Relaxed structures from a DFT study of the aqueous cleavage of the In-O bond of In(OH)2(H2O)-OSn(OH)3 (a cluster model of an oxide of In, Ga, Zn or Sn, such as IGZO or ITO) by H2O2 (keeping its O-O bond); 3 further explicit waters

They can include metastable forms and fragments. Learned potentials proposed many of the starting structures.

The reactants' complex (15 H, 1 In, 12 O and 1 Sn atoms, singlet), relaxed in B3LYP-D4 in a continuum of water:
29
pbc="F F F"
O 0.015 1.224 1.379
Sn 1.571 1.629 0.135
O 1.46 3.167 -1.138
O 2.902 0.126 -0.098
O 0.493 0.56 -1.336
In -0.458 -1.361 -1.271
O -2.181 -0.068 -2.082
O -1.704 -1.919 0.307
O -0.27 -2.423 -3.007
O -2.429 1.191 0.3
O -3.056 0.182 1.121
O 0.092 -1.449 2.287
O 1.335 -2.017 -0.078
O 2.639 2.703 1.495
H 0.058 1.784 2.173
H 1.906 3.947 -0.769
H 3.62 0.182 0.553
H -2.982 -0.58 -2.283
H -2.254 -2.68 0.066
H 0.115 -0.488 2.075
H 0.414 -3.102 -2.9
H -1.508 1.26 0.693
H 0.012 1.16 -1.929
H -2.603 -0.666 0.807
H -0.689 -1.757 1.768
H 2.044 -1.312 -0.131
H 1.031 -1.958 0.868
H 2.834 2.174 2.285
H -2.405 0.493 -1.29

The products' complex (15 H, 1 In, 12 O and 1 Sn atoms, singlet), relaxed in B3LYP-D4 in a continuum of water:
29
pbc="F F F"
O -1.989 2.375 2.729
Sn -1.084 0.843 1.787
O -0.334 2.27 0.459
O -1.826 -0.443 3.2
O -1.875 -0.226 0.282
In 1.248 -0.19 -1.778
O 1.851 -0.986 0.173
O 2.78 -0.188 -3.126
O 0.439 -2.271 -2.071
O -0.88 1.898 -2.153
O -0.736 0.456 -2.07
O -1.082 -2.76 0.015
O 1.876 1.716 -0.777
O 0.86 0.324 2.155
H -2.487 2.049 3.496
H -0.422 3.167 0.818
H -1.672 -1.363 2.935
H 1.473 -0.468 0.973
H 2.723 -0.982 -3.68
H -1.394 -1.831 0.215
H -0.1 -2.365 -2.873
H -0.786 2.167 -1.199
H -1.517 0.062 -0.601
H -0.158 -2.522 -1.293
H -0.542 -3.021 0.777
H 1.082 2.023 -0.223
H 2.051 2.427 -1.415
H 0.912 -0.249 2.937
H 1.59 -1.912 0.308

An intermediate (15 H, 1 In, 12 O and 1 Sn atoms, singlet), relaxed in B3LYP-D4 in a continuum of water:
29
pbc="F F F"
O -0.076 -1.992 -2.77
Sn -0.996 -1.502 -1.059
O -2.647 -2.589 -1.559
O -0.591 -2.499 0.655
O 0.663 -0.314 -0.639
In 1.183 0.881 1.115
O 1.228 2.6 -0.372
O 1.538 2.103 2.759
O 0.721 -0.993 2.347
O 3.222 0.268 0.776
O 3.289 -0.834 -0.181
O -0.837 2.403 -2.024
O -1.024 1.395 1.317
O -2.011 0.25 -0.841
H -0.617 -2.617 -3.278
H -3.335 -2.517 -0.879
H -1.278 -3.145 0.884
H 1.174 3.466 0.063
H 2.442 1.958 3.076
H -0.554 2.163 -2.92
H 0.166 -1.622 1.792
H 0.205 -0.802 3.146
H 1.519 -0.765 -0.806
H 3.368 -1.616 0.393
H 0.46 2.562 -1.019
H -1.527 0.989 0.552
H -1.414 1.022 2.124
H -2.967 0.144 -0.976
H -1.305 1.603 -1.675

An intermediate (15 H, 1 In, 12 O and 1 Sn atoms, singlet), relaxed in B3LYP-D4 in a continuum of water:
29
pbc="F F F"
O 1.86 -1.784 -1.711
Sn 2.389 -1.489 0.223
O 2.204 -2.958 1.571
O 2.633 0.449 0.754
O 0.354 -1.103 0.589
In -1.049 0.271 -0.363
O -2.274 1.795 -1.135
O 0.516 1.81 0.125
O -2.538 -1.205 -0.101
O -1.771 0.76 1.903
O -2.689 -0.283 2.304
O -3.212 2.804 1.113
O -0.165 -0.292 -2.34
O 4.372 -1.887 -0.039
H 2.63 -1.904 -2.288
H 3.049 -3.424 1.68
H 3.538 0.762 0.596
H -2.94 2.519 0.186
H 1.404 1.38 0.342
H -2.375 1.559 1.764
H -3.316 -0.983 -0.634
H 0.673 2.431 -0.604
H -0.116 -1.895 0.892
H -2.796 -0.774 1.418
H -1.749 2.431 -1.643
H 0.101 0.473 -2.876
H 0.666 -0.853 -2.2
H 4.772 -1.282 -0.683
H -4.172 2.674 1.156
